Relaxed crystal structures

In2O3 (Pnma), relaxed in r2SCAN:
{"group": "Pnma", "cell": {"a": 5.733, "b": 3.162, "c": 13.083}, "sites": [["In", "4c", 0.2022, 0.25, 0.1863], ["In", "4c", 0.2607, 0.25, 0.9465], ["O", "4c", 0.0181, 0.25, 0.4078], ["O", "4c", 0.1505, 0.25, 0.7766], ["O", "4c", 0.3802, 0.25, 0.5669]]}
